Relaxed structures from a DFT study of Te on Si's site at the single Shockley stacking fault (4,2) on (0001) in SiC (P63mc)

They can include metastable forms and reference structures, such as a clean host or a free molecule. Learned potentials proposed many of the starting structures, and made any amorphous part.

A guest at one site (C144Si143Te), relaxed in r2SCAN:
288
Lattice="9.2357 -5.3322 0 0 10.6644 0 -1.5393 -0.8887 30.214" pbc="T T T"
Si 7.696 -2.676 0.009
Si 3.079 -0.009 0.01
Si 6.158 -0.009 0.01
Si 1.54 2.656 0.009
Si 4.619 2.657 0.009
Si 7.698 2.657 0.011
Si 0 5.321 0.01
Si 3.079 5.321 0.01
Si 6.157 5.323 0.01
Si 1.54 7.987 0.01
Si 4.617 7.989 0.011
Si 0.001 10.655 0.01
C 4.618 -2.673 1.902
C 7.696 -2.673 1.901
C 0 -0.007 1.901
C 3.079 -0.007 1.901
C 6.158 -0.007 1.901
C 1.54 2.659 1.901
C 4.619 2.659 1.901
C 7.698 2.659 1.902
C 0 5.325 1.901
C 3.079 5.325 1.901
C 6.158 5.325 1.901
C 1.54 7.991 1.901
Si 6.157 -3.561 2.524
Si 1.54 -0.895 2.524
Si 4.618 -0.895 2.524
Si 7.697 -0.895 2.524
Si 0 1.771 2.523
Si 3.079 1.771 2.523
Si 6.158 1.771 2.524
Si 1.54 4.437 2.524
Si 4.618 4.437 2.524
Si 7.697 4.437 2.524
Si 0.001 7.103 2.524
Si 3.079 7.103 2.524
C 6.158 -3.559 4.409
C 1.54 -0.893 4.409
C 4.618 -0.892 4.41
C 7.697 -0.892 4.409
C 0 1.774 4.409
C 3.079 1.774 4.409
C 6.158 1.774 4.409
C 1.54 4.44 4.409
C 4.618 4.44 4.409
C 7.697 4.44 4.409
C 0.001 7.106 4.409
C 3.079 7.106 4.41
Si 7.697 -4.447 5.034
Si 3.079 -1.781 5.034
Si 6.158 -1.781 5.034
Si 1.54 0.885 5.034
Si 4.618 0.885 5.034
Si 7.697 0.885 5.034
Si 0 3.552 5.034
Si 3.079 3.552 5.034
Si 6.158 3.552 5.034
Si 1.54 6.218 5.034
Si 4.618 6.218 5.034
Si 0.001 8.884 5.034
C 7.697 -4.444 6.919
C 3.079 -1.778 6.919
C 6.158 -1.778 6.919
C 1.54 0.888 6.919
C 4.618 0.888 6.919
C 7.697 0.888 6.919
C 0 3.554 6.919
C 3.079 3.554 6.919
C 6.158 3.554 6.919
C 1.54 6.22 6.92
C 4.618 6.22 6.919
C 0.001 8.886 6.919
Si 4.618 -2.666 7.549
Si 7.697 -2.667 7.548
Si 0.001 0 7.549
Si 3.079 0 7.549
Si 6.158 0 7.549
Si 1.539 2.666 7.548
Si 4.618 2.666 7.549
Si 7.697 2.666 7.549
Si 0 5.332 7.549
Si 3.079 5.332 7.549
Si 6.157 5.332 7.549
Si 1.54 7.998 7.549
C 4.618 -2.663 9.44
C 7.698 -2.664 9.438
C 0.001 0.002 9.44
C 3.08 0.003 9.44
C 6.158 0.003 9.44
C 1.539 2.668 9.438
C 4.618 2.669 9.44
C 7.697 2.669 9.44
C 0 5.335 9.441
C 3.078 5.335 9.44
C 6.157 5.335 9.44
C 1.54 8.001 9.44
Si 7.697 -4.441 10.062
Si 3.079 -1.774 10.064
Si 6.159 -1.775 10.06
Si 1.54 0.891 10.062
Si 4.619 0.892 10.063
Si 7.697 0.893 10.063
Si 0 3.558 10.062
Si 3.078 3.557 10.06
Si 6.157 3.558 10.064
Si 1.54 6.225 10.063
Si 4.617 6.224 10.063
Si 0.001 8.89 10.063
C 7.697 -4.438 11.948
C 3.08 -1.771 11.95
C 6.161 -1.773 11.944
C 1.54 0.894 11.948
C 4.62 0.894 11.949
C 7.697 0.897 11.949
C 0.001 3.561 11.947
C 3.076 3.559 11.944
C 6.157 3.561 11.95
C 1.54 6.229 11.949
C 4.616 6.227 11.949
C 0.001 8.892 11.949
Si 6.157 -3.549 12.571
Si 1.539 -0.883 12.575
Si 4.624 -0.885 12.569
Si 7.697 -0.88 12.571
Si 0 1.783 12.572
Si 3.08 1.783 12.571
Si 6.158 1.785 12.577
Si 4.612 4.448 12.569
Si 7.698 4.45 12.575
Si 1.539 4.452 12.571
Si 0 7.117 12.577
Si 3.079 7.117 12.577
C 6.157 -3.549 14.457
C 1.54 -0.88 14.462
C 4.63 -0.885 14.452
C 7.698 -0.875 14.455
C 0 1.788 14.459
C 3.08 1.784 14.457
C 6.158 1.789 14.467
C 4.606 4.447 14.452
C 1.538 4.458 14.455
C 7.697 4.452 14.462
C 0 7.121 14.466
C 3.078 7.121 14.467
Si 4.622 -2.658 15.089
Si 7.696 -2.649 15.075
Si 0 0.013 15.085
Si 3.093 -0.001 15.067
Si 6.162 0.01 15.088
Si 1.541 2.683 15.075
Si 4.615 2.674 15.089
Si 7.697 2.677 15.093
Si 0 5.343 15.088
Si 3.075 5.343 15.088
Si 6.143 5.332 15.067
Si 1.539 8.01 15.093
C 3.106 -0.007 16.939
C 6.131 5.325 16.938
C 4.623 -2.658 16.98
C 7.692 -2.639 16.953
C 0 0.031 16.989
C 6.165 0.015 16.977
C 1.544 2.693 16.953
C 4.614 2.674 16.98
C 7.701 2.682 16.986
C 0.001 5.345 16.977
C 3.072 5.347 16.977
C 1.536 8.014 16.986
Si 7.641 -4.417 17.538
Si 1.596 0.915 17.538
Si 3.084 -1.768 17.605
Si 6.157 -1.76 17.613
Si 4.626 0.897 17.609
Si 7.702 0.902 17.614
Si 0 3.563 17.597
Si 3.08 3.572 17.613
Si 6.153 3.564 17.605
Si 1.534 6.234 17.615
Si 4.611 6.23 17.609
Si 0 8.915 17.607
C 7.426 -4.352 19.366
C 1.81 0.98 19.367
C 3.085 -1.767 19.507
C 6.146 -1.738 19.51
C 4.668 0.906 19.511
C 7.714 0.909 19.514
C 0 3.555 19.492
C 3.09 3.594 19.51
C 6.151 3.565 19.507
C 1.522 6.241 19.514
C 4.568 6.239 19.511
C 0 8.903 19.518
Si 4.619 -2.657 20.138
Si 7.676 -2.635 20.135
Si 3.164 -0.003 20.129
Si 6.18 0.021 20.143
Si 1.56 2.697 20.135
Si 4.617 2.676 20.139
Si 0 5.335 20.138
Si 6.072 5.329 20.129
Si 3.057 5.353 20.143
Si 7.684 2.682 20.155
Si 1.553 8.014 20.155
Te 0 0.311 20.262
C 4.618 -2.678 22.031
C 7.687 -2.688 22.033
C 3.077 -0.015 22.03
C 6.161 -0.013 22.032
C 1.549 2.644 22.033
C 7.69 2.646 22.042
C 4.619 2.654 22.031
C 0 5.314 22.031
C 3.076 5.319 22.032
C 6.16 5.317 22.03
C 1.546 7.978 22.042
C 0.001 -0.109 22.338
Si 6.153 -3.569 22.672
Si 1.579 -0.947 22.744
Si 4.625 -0.903 22.668
Si 7.695 -0.907 22.669
Si 0 1.771 22.693
Si 3.084 1.763 22.672
Si 6.152 1.757 22.669
Si 1.541 4.425 22.669
Si 4.612 4.429 22.668
Si 7.658 4.386 22.744
Si 0.001 7.093 22.674
Si 3.084 7.089 22.669
C 6.158 -3.574 24.568
C 1.57 -0.916 24.617
C 4.624 -0.905 24.563
C 7.699 -0.905 24.563
C 0.001 1.771 24.588
C 3.079 1.758 24.568
C 6.155 1.759 24.565
C 1.538 4.428 24.563
C 4.613 4.427 24.563
C 7.667 4.416 24.617
C 0.001 7.098 24.569
C 3.082 7.091 24.565
Si 4.62 -2.682 25.191
Si 7.697 -2.68 25.198
Si 0.001 -0.019 25.195
Si 3.094 -0.015 25.212
Si 6.16 -0.017 25.19
Si 7.69 2.642 25.21
Si 1.54 2.652 25.199
Si 4.617 2.65 25.191
Si 0.001 5.317 25.191
Si 3.077 5.315 25.19
Si 6.143 5.317 25.212
Si 1.547 7.974 25.21
C 4.617 -2.678 27.079
C 7.694 -2.678 27.084
C 0.001 -0.014 27.085
C 3.086 -0.009 27.093
C 6.159 -0.013 27.079
C 7.696 2.647 27.091
C 1.542 2.654 27.084
C 4.62 2.654 27.079
C 0.001 5.318 27.079
C 3.078 5.319 27.079
C 6.15 5.323 27.093
C 1.54 7.979 27.091
Si 7.696 -4.456 27.709
Si 3.08 -1.79 27.71
Si 6.156 -1.79 27.707
Si 1.541 0.876 27.709
Si 4.623 0.878 27.711
Si 7.698 0.872 27.711
Si 0.001 3.541 27.706
Si 3.08 3.542 27.707
Si 6.157 3.543 27.71
Si 1.539 6.205 27.711
Si 4.614 6.211 27.711
Si 0.001 8.873 27.71
C 7.696 -4.453 29.594
C 3.079 -1.788 29.595
C 6.157 -1.787 29.593
C 1.54 0.879 29.594
C 4.621 0.88 29.596
C 7.697 0.876 29.595
C 0.001 3.544 29.593
C 3.08 3.545 29.593
C 6.157 3.545 29.595
C 1.54 6.208 29.595
C 4.616 6.212 29.596
C 0.001 8.876 29.595

A guest at one site (C144Si143Te), relaxed in r2SCAN:
288
Lattice="9.2357 -5.3322 0 0 10.6644 0 -1.5393 -0.8887 30.214" pbc="T T T"
Si 4.617 -2.666 0.001
Si 7.696 -2.667 0.001
Si 0 0 0.001
Si 3.078 0 0.001
Si 6.157 0 0.001
Si 1.539 2.666 0.001
Si 4.617 2.666 0.001
Si 7.696 2.666 0.001
Si 0 5.332 0.001
Si 3.078 5.332 0.001
Si 6.157 5.332 0.001
Si 1.539 7.998 0.001
C 4.62 -2.665 1.892
C 7.698 -2.665 1.892
C 0.002 0.001 1.893
C 3.08 0.001 1.892
C 6.159 0.001 1.892
C 1.541 2.667 1.892
C 4.62 2.667 1.892
C 7.698 2.667 1.892
C 0.002 5.333 1.892
C 3.081 5.333 1.892
C 6.159 5.333 1.892
C 1.541 7.999 1.892
Si 6.16 -3.554 2.515
Si 1.542 -0.887 2.516
Si 4.62 -0.887 2.516
Si 7.699 -0.887 2.515
Si 0.002 1.779 2.516
Si 3.081 1.779 2.516
Si 6.159 1.779 2.515
Si 1.542 4.445 2.516
Si 4.62 4.444 2.515
Si 7.699 4.445 2.516
Si 0.002 7.111 2.515
Si 3.081 7.111 2.515
C 6.162 -3.552 4.401
C 1.544 -0.886 4.402
C 4.623 -0.886 4.402
C 7.702 -0.886 4.401
C 0.005 1.78 4.402
C 3.083 1.78 4.402
C 6.161 1.78 4.401
C 1.545 4.446 4.402
C 4.623 4.446 4.401
C 7.701 4.446 4.402
C 0.005 7.112 4.401
C 3.084 7.113 4.401
Si 7.701 -4.441 5.027
Si 3.084 -1.774 5.027
Si 6.163 -1.774 5.025
Si 1.544 0.892 5.026
Si 4.623 0.892 5.027
Si 7.701 0.892 5.025
Si 0.006 3.558 5.027
Si 3.084 3.558 5.027
Si 6.162 3.557 5.027
Si 1.545 6.224 5.025
Si 4.623 6.223 5.025
Si 0.005 8.89 5.027
C 7.703 -4.439 6.913
C 3.088 -1.773 6.913
C 6.166 -1.772 6.91
C 1.547 0.893 6.912
C 4.626 0.893 6.914
C 7.702 0.894 6.91
C 0.008 3.561 6.913
C 3.087 3.559 6.914
C 6.163 3.558 6.913
C 1.548 6.226 6.91
C 4.625 6.223 6.91
C 0.007 8.891 6.913
Si 4.63 -2.665 7.538
Si 7.704 -2.661 7.541
Si 0.008 0.004 7.541
Si 3.087 0.005 7.542
Si 6.165 0.004 7.544
Si 1.548 2.671 7.542
Si 4.626 2.67 7.546
Si 7.702 2.67 7.542
Si 0.007 5.342 7.538
Si 3.086 5.337 7.544
Si 6.164 5.335 7.542
Si 1.548 8.002 7.541
C 4.638 -2.667 9.425
C 7.709 -2.659 9.433
C 0.009 0.005 9.433
C 3.09 0.006 9.434
C 6.167 0.005 9.437
C 1.55 2.673 9.434
C 4.627 2.671 9.44
C 7.703 2.671 9.433
C 3.088 5.338 9.437
C 6.165 5.335 9.433
C 0.009 5.35 9.425
C 1.552 8.006 9.433
Si 3.105 -1.777 10.041
Si 0.013 3.578 10.04
Si 7.702 -4.44 10.051
Si 6.17 -1.773 10.061
Si 1.549 0.894 10.055
Si 4.628 0.893 10.064
Si 7.705 0.897 10.061
Si 3.087 3.562 10.064
Si 6.167 3.56 10.063
Si 1.55 6.23 10.061
Si 4.629 6.224 10.061
Si 0.006 8.89 10.051
C 7.7 -4.437 11.938
C 3.121 -1.784 11.914
C 0.016 3.595 11.914
C 0.007 8.887 11.938
C 6.174 -1.773 11.95
C 1.542 0.89 11.952
C 4.628 0.893 11.952
C 7.704 0.9 11.951
C 3.088 3.561 11.952
C 6.17 3.562 11.954
C 1.552 6.233 11.95
C 4.631 6.221 11.951
Si 1.575 -0.925 12.501
Si -0.013 1.826 12.5
Si 6.167 -3.548 12.58
Si 4.637 -0.884 12.577
Si 7.707 -0.876 12.577
Si 3.09 1.784 12.576
Si 6.164 1.786 12.584
Si 4.629 4.445 12.584
Si 1.553 4.458 12.577
Si 7.713 4.453 12.566
Si 0.011 7.114 12.58
Si 3.095 7.112 12.577
C 1.714 -1.073 14.338
C -0.072 2.021 14.337
C 6.152 -3.552 14.472
C 4.642 -0.887 14.472
C 7.687 -0.846 14.472
C 3.081 1.778 14.459
C 6.159 1.79 14.476
C 4.63 4.439 14.476
C 7.683 4.435 14.468
C 1.553 4.463 14.472
C 0 7.103 14.472
C 3.111 7.08 14.472
Si 4.618 -2.666 15.105
Si 7.636 -2.602 15.089
Si 3.103 0.002 15.103
Si 6.158 0.021 15.103
Si 1.553 2.685 15.103
Si 4.62 2.667 15.098
Si 7.703 2.655 15.114
Si 0 5.333 15.105
Si 3.097 5.323 15.103
Si 6.151 5.343 15.114
Si 1.565 7.914 15.089
Te 0.268 0.155 15.205
C 4.607 -2.673 16.996
C 7.684 -2.676 16.99
C 3.069 -0.02 17
C 6.145 -0.005 16.993
C 1.517 2.668 17
C 4.603 2.658 16.993
C 7.682 2.652 17.003
C -0.011 5.326 16.996
C 3.068 5.324 16.993
C 6.138 5.326 17.003
C 1.524 7.992 16.99
C -0.079 -0.046 17.264
Si 3.07 -1.788 17.634
Si 6.14 -1.779 17.63
Si 4.606 0.878 17.631
Si 7.681 0.875 17.628
Si 6.144 3.547 17.634
Si -0.014 3.552 17.634
Si 3.063 3.55 17.631
Si 1.529 6.207 17.63
Si 4.599 6.215 17.628
Si 7.628 -4.437 17.695
Si 1.544 0.892 17.652
Si -0.029 8.824 17.695
C 3.063 -1.786 19.53
C 6.143 -1.781 19.525
C 1.536 0.887 19.547
C 4.606 0.883 19.526
C 7.683 0.879 19.525
C -0.015 3.546 19.53
C 3.068 3.547 19.526
C 6.148 3.549 19.53
C 1.529 6.21 19.525
C 4.603 6.214 19.525
C 7.666 -4.435 19.569
C -0.008 8.856 19.569
Si 4.605 -2.673 20.152
Si 7.679 -2.661 20.17
Si -0.012 -0.007 20.158
Si 3.069 -0.007 20.159
Si 6.144 -0.006 20.151
Si 1.529 2.661 20.159
Si 4.607 2.659 20.152
Si 7.68 2.651 20.167
Si -0.012 5.324 20.152
Si 3.067 5.323 20.151
Si 6.136 5.326 20.167
Si 1.535 7.981 20.17
C 4.61 -2.672 22.04
C -0.01 -0.006 22.045
C 3.071 -0.007 22.044
C 6.147 -0.005 22.04
C 1.53 2.663 22.044
C 4.608 2.66 22.04
C 7.683 2.658 22.049
C -0.009 5.328 22.04
C 3.069 5.326 22.04
C 6.143 5.325 22.049
C 7.686 -2.665 22.051
C 1.535 7.989 22.051
Si 6.148 -3.559 22.675
Si 1.531 -0.895 22.674
Si 4.61 -0.895 22.673
Si 7.687 -0.89 22.676
Si -0.009 1.773 22.674
Si 3.069 1.772 22.672
Si 6.145 1.771 22.675
Si 1.53 4.44 22.673
Si 4.606 4.436 22.675
Si 7.686 4.437 22.675
Si -0.008 7.104 22.675
Si 3.073 7.102 22.676
C 6.151 -3.559 24.566
C 1.533 -0.893 24.565
C 4.612 -0.893 24.565
C 7.69 -0.89 24.567
C -0.006 1.774 24.565
C 3.072 1.773 24.564
C 6.149 1.773 24.566
C 1.532 4.441 24.565
C 4.61 4.439 24.566
C 7.69 4.439 24.566
C -0.006 7.106 24.566
C 3.074 7.105 24.567
Si 4.613 -2.67 25.19
Si 7.69 -2.669 25.188
Si -0.006 -0.004 25.188
Si 3.073 -0.004 25.188
Si 6.151 -0.004 25.19
Si 1.533 2.663 25.188
Si 4.611 2.662 25.189
Si 7.69 2.662 25.189
Si -0.006 5.329 25.19
Si 3.072 5.328 25.19
Si 6.15 5.328 25.189
Si 1.534 7.994 25.188
C 4.614 -2.668 27.075
C 7.693 -2.668 27.074
C -0.004 -0.002 27.074
C 3.075 -0.002 27.074
C 6.153 -0.002 27.075
C 1.536 2.664 27.074
C 4.614 2.664 27.075
C 7.692 2.664 27.074
C -0.004 5.33 27.075
C 3.075 5.33 27.075
C 6.153 5.33 27.074
C 1.536 7.996 27.074
Si 7.693 -4.446 27.699
Si 3.075 -1.779 27.7
Si 6.154 -1.779 27.7
Si 1.536 0.887 27.699
Si 4.614 0.887 27.7
Si 7.693 0.887 27.7
Si -0.003 3.553 27.7
Si 3.075 3.553 27.7
Si 6.154 3.553 27.7
Si 1.536 6.219 27.7
Si 4.614 6.219 27.7
Si -0.003 8.885 27.699
C 7.695 -4.444 29.585
C 3.078 -1.778 29.585
C 6.156 -1.778 29.586
C 1.538 0.888 29.585
C 4.617 0.888 29.585
C 7.695 0.888 29.585
C -0.001 3.554 29.585
C 3.078 3.554 29.585
C 6.156 3.554 29.585
C 1.538 6.22 29.586
C 4.617 6.22 29.585
C -0.001 8.886 29.585

A guest at one site (C144Si143Te), relaxed in r2SCAN:
288
Lattice="9.2357 -5.3322 0 0 10.6644 0 -1.5393 -0.8887 30.214" pbc="T T T"
Si 7.696 -2.668 0.001
Si 3.078 -0.002 0.001
Si 6.157 -0.002 0.001
Si 1.539 2.664 0.001
Si 4.617 2.664 0.001
Si 7.696 2.664 0.001
Si -0.001 5.331 0.001
Si 3.078 5.331 0.001
Si 6.157 5.33 0.001
Si 1.539 7.997 0.001
Si 4.617 7.997 0.001
Si -0.001 10.663 0.001
C 4.619 -2.667 1.892
C 7.698 -2.667 1.892
C 0.001 -0.001 1.892
C 3.08 -0.001 1.892
C 6.158 -0.001 1.892
C 1.54 2.665 1.892
C 4.619 2.665 1.892
C 7.698 2.665 1.892
C 0.001 5.332 1.892
C 3.08 5.331 1.892
C 6.158 5.331 1.892
C 1.54 7.998 1.892
Si 6.159 -3.555 2.517
Si 1.541 -0.889 2.517
Si 4.619 -0.889 2.517
Si 7.698 -0.889 2.517
Si 0.002 1.777 2.517
Si 3.08 1.777 2.517
Si 6.159 1.777 2.517
Si 1.541 4.443 2.517
Si 4.619 4.443 2.517
Si 7.698 4.443 2.517
Si 0.002 7.109 2.517
Si 3.08 7.109 2.517
C 6.161 -3.554 4.403
C 1.543 -0.888 4.403
C 4.621 -0.888 4.403
C 7.7 -0.888 4.403
C 0.003 1.778 4.403
C 3.082 1.778 4.403
C 6.16 1.778 4.403
C 1.543 4.444 4.403
C 4.621 4.444 4.403
C 7.7 4.444 4.403
C 0.003 7.11 4.403
C 3.082 7.11 4.403
Si 7.7 -4.443 5.029
Si 3.083 -1.777 5.029
Si 6.161 -1.776 5.029
Si 1.543 0.889 5.029
Si 4.622 0.889 5.029
Si 7.7 0.89 5.029
Si 0.004 3.556 5.029
Si 3.082 3.556 5.029
Si 6.161 3.555 5.029
Si 1.543 6.222 5.029
Si 4.622 6.221 5.029
Si 0.004 8.888 5.029
C 7.702 -4.442 6.916
C 3.085 -1.776 6.916
C 6.163 -1.775 6.915
C 1.545 0.89 6.916
C 4.623 0.89 6.915
C 7.701 0.891 6.915
C 0.005 3.558 6.916
C 3.083 3.557 6.915
C 6.162 3.556 6.916
C 1.545 6.223 6.915
C 4.623 6.222 6.915
C 0.005 8.889 6.916
Si 4.626 -2.665 7.546
Si 7.702 -2.664 7.546
Si 0.006 0.002 7.547
Si 3.085 0.002 7.546
Si 6.163 0.002 7.548
Si 1.545 2.669 7.546
Si 4.622 2.667 7.546
Si 7.702 2.668 7.547
Si 0.006 5.337 7.546
Si 3.084 5.334 7.548
Si 6.163 5.334 7.547
Si 1.546 8 7.546
C 4.631 -2.666 9.436
C 7.706 -2.662 9.439
C 0.008 0.003 9.441
C 3.088 0.001 9.438
C 6.165 0.003 9.441
C 1.546 2.671 9.438
C 4.621 2.666 9.437
C 7.703 2.67 9.441
C 0.008 5.342 9.436
C 3.087 5.336 9.441
C 6.165 5.333 9.441
C 1.549 8.002 9.439
Si 7.703 -4.439 10.06
Si 3.094 -1.779 10.054
Si 6.167 -1.775 10.067
Si 1.55 0.894 10.056
Si 4.625 0.89 10.067
Si 7.704 0.893 10.067
Si 0.008 3.567 10.054
Si 3.085 3.558 10.067
Si 6.157 3.553 10.057
Si 1.548 6.226 10.067
Si 4.626 6.223 10.067
Si 0.008 8.888 10.06
C 3.102 -1.784 11.939
C 6.146 3.547 11.943
C 0.007 3.576 11.939
C 7.703 -4.44 11.958
C 6.169 -1.776 11.955
C 1.55 0.894 11.952
C 4.623 0.888 11.954
C 7.702 0.895 11.955
C 3.082 3.557 11.954
C 1.547 6.228 11.954
C 4.627 6.221 11.955
C 0.007 8.889 11.958
Si 1.57 -0.896 12.518
Si 0.01 1.805 12.518
Si 7.678 4.431 12.523
Si 6.158 -3.551 12.581
Si 4.632 -0.888 12.579
Si 7.7 -0.879 12.578
Si 3.09 1.783 12.58
Si 6.158 1.771 12.58
Si 4.614 4.446 12.58
Si 1.548 4.454 12.579
Si 0.005 7.107 12.581
Si 3.09 7.106 12.578
C 1.694 -0.96 14.418
C 0.017 1.945 14.418
C 7.539 4.351 14.427
C 6.164 -3.557 14.475
C 4.643 -0.897 14.47
C 7.7 -0.87 14.469
C 3.084 1.779 14.472
C 6.144 1.76 14.471
C 4.597 4.438 14.471
C 1.546 4.467 14.47
C 0.003 7.115 14.475
C 3.098 7.101 14.469
Si 4.621 -2.665 15.103
Si 7.657 -2.617 15.112
Te -0.008 -0.006 15.072
Si 3.152 0.016 15.11
Si 6.16 -0.004 15.1
Si 7.672 2.597 15.115
Si 1.591 2.72 15.11
Si 4.621 2.667 15.104
Si 0.004 5.332 15.103
Si 3.078 5.335 15.1
Si 6.086 5.344 15.115
Si 1.564 7.938 15.112
C 4.614 -2.67 16.994
C 7.693 -2.668 16.995
C 3.077 -0.004 16.994
C 6.154 -0.005 16.992
C 1.536 2.664 16.994
C 4.614 2.662 16.994
C 7.688 2.658 16.997
C -0.004 5.328 16.994
C 3.074 5.33 16.992
C 6.148 5.327 16.997
C 1.537 7.995 16.995
C -0.01 -0.007 17.141
Si 3.077 -1.783 17.627
Si 6.147 -1.777 17.627
Si 4.62 0.887 17.626
Si 7.689 0.875 17.629
Si 6.146 3.547 17.628
Si -0.005 3.555 17.627
Si 3.08 3.556 17.626
Si 1.535 6.21 17.627
Si 4.603 6.22 17.629
Si 7.645 -4.423 17.662
Si 1.577 0.909 17.661
Si -0.007 8.83 17.662
C 7.679 -4.447 19.539
C 3.068 -1.784 19.522
C 6.147 -1.784 19.522
C 1.534 0.884 19.537
C 4.609 0.882 19.521
C 7.686 0.88 19.523
C -0.01 3.547 19.522
C 3.069 3.549 19.521
C 6.148 3.548 19.524
C 1.53 6.213 19.522
C 4.606 6.215 19.523
C -0.01 8.872 19.539
Si 4.609 -2.673 20.148
Si 6.148 -0.007 20.148
Si 4.608 2.659 20.148
Si -0.009 5.326 20.148
Si 3.069 5.326 20.148
Si 7.686 -2.666 20.155
Si -0.011 -0.007 20.155
Si 3.076 -0.009 20.154
Si 1.531 2.666 20.154
Si 7.682 2.654 20.156
Si 6.14 5.323 20.156
Si 1.535 7.987 20.155
C 4.611 -2.671 22.035
C 7.69 -2.669 22.039
C -0.007 -0.005 22.038
C 3.073 -0.006 22.038
C 6.15 -0.005 22.036
C 1.533 2.662 22.038
C 4.611 2.661 22.035
C 7.688 2.66 22.039
C -0.007 5.327 22.035
C 3.072 5.327 22.036
C 6.149 5.326 22.039
C 1.534 7.992 22.039
Si 6.15 -3.559 22.669
Si 1.534 -0.894 22.669
Si 4.613 -0.894 22.669
Si 7.69 -0.892 22.669
Si -0.007 1.774 22.669
Si 3.073 1.773 22.669
Si 6.149 1.772 22.67
Si 1.533 4.44 22.669
Si 4.61 4.437 22.67
Si 7.689 4.438 22.67
Si -0.006 7.104 22.669
Si 3.074 7.104 22.669
C 6.153 -3.559 24.56
C 1.535 -0.893 24.56
C 4.614 -0.893 24.56
C 7.692 -0.892 24.56
C -0.005 1.774 24.56
C 3.074 1.773 24.56
C 6.152 1.773 24.561
C 1.535 4.44 24.56
C 4.613 4.439 24.561
C 7.692 4.44 24.56
C -0.005 7.106 24.56
C 3.075 7.105 24.56
Si 4.614 -2.67 25.186
Si 7.692 -2.67 25.185
Si -0.004 -0.004 25.185
Si 3.074 -0.004 25.185
Si 6.153 -0.004 25.186
Si 1.535 2.663 25.185
Si 4.613 2.662 25.186
Si 7.692 2.662 25.185
Si -0.004 5.329 25.186
Si 3.074 5.328 25.186
Si 6.152 5.328 25.185
Si 1.535 7.994 25.185
C 4.615 -2.669 27.071
C 7.694 -2.669 27.071
C -0.003 -0.003 27.071
C 3.076 -0.003 27.071
C 6.154 -0.003 27.071
C 1.536 2.663 27.071
C 4.615 2.663 27.071
C 7.694 2.663 27.071
C -0.003 5.329 27.071
C 3.076 5.329 27.071
C 6.154 5.329 27.071
C 1.537 7.995 27.071
Si 7.694 -4.446 27.698
Si 3.076 -1.78 27.698
Si 6.155 -1.78 27.698
Si 1.537 0.886 27.698
Si 4.615 0.886 27.698
Si 7.694 0.886 27.698
Si -0.002 3.552 27.698
Si 3.076 3.552 27.698
Si 6.155 3.552 27.698
Si 1.537 6.218 27.698
Si 4.615 6.218 27.698
Si -0.003 8.884 27.698
C 7.696 -4.445 29.583
C 3.078 -1.779 29.583
C 6.156 -1.779 29.584
C 1.538 0.887 29.583
C 4.617 0.887 29.583
C 7.696 0.887 29.584
C -0.001 3.553 29.583
C 3.078 3.553 29.583
C 6.156 3.553 29.583
C 1.538 6.219 29.584
C 4.617 6.219 29.584
C -0.001 8.885 29.583
